Relaxed crystal structures

HfS2 (P-3m1), relaxed in optB86b-vdW:
{"group": "P-3m1", "cell": {"a": 3.615, "c": 5.854}, "sites": [["Hf", "1a", 0, 0, 0], ["S", "2d", "1/3", "2/3", 0.2486]]}

As2Te3 (R-3m), relaxed in optB86b-vdW:
{"group": "R-3m", "cell": {"a": 4.075, "c": 29.324}, "sites": [["Te", "3a", 0, 0, 0], ["As", "6c", 0, 0, 0.3963], ["Te", "6c", 0, 0, 0.2156]]}

ScSe3 (Cmcm), relaxed in optB86b-vdW:
{"group": "Cmcm", "cell": {"a": 3.81, "b": 23.281, "c": 3.811}, "sites": [["Sc", "4c", 0, 0.1717, 0.25], ["Se", "4c", 0, 0.2931, 0.25], ["Se", "4c", 0, 0.5752, 0.25], ["Se", "4c", 0, 0.9251, 0.25]]}

ScSe3 (P21/m), relaxed in optB86b-vdW:
{"group": "P2_1/m", "cell": {"a": 5.427, "b": 3.57, "c": 9.652, "beta": 97.98}, "sites": [["Sc", "2e", 0.2152, 0.25, 0.3499], ["Se", "2e", 0.0677, 0.25, 0.8195], ["Se", "2e", 0.6515, 0.25, 0.8601], ["Se", "2e", 0.7288, 0.25, 0.4384]]}

AgTe5 (P-1), relaxed in optB86b-vdW:
{"group": "P-1", "cell": {"a": 9.434, "b": 4.655, "c": 10.023, "alpha": 99.85, "beta": 120.33, "gamma": 74.58}, "sites": [["Ag", "2i", 0.6252, 0.6634, 0.1024], ["Te", "2i", 0.8891, 0.7898, 0.0941], ["Te", "2i", 0.3597, 0.7619, 0.1611], ["Te", "2i", 0.1534, 0.3883, 0.3787], ["Te", "2i", 0.559, 1.1628, 0.3896], ["Te", "2i", 0.8486, 0.2285, 0.3476]]}
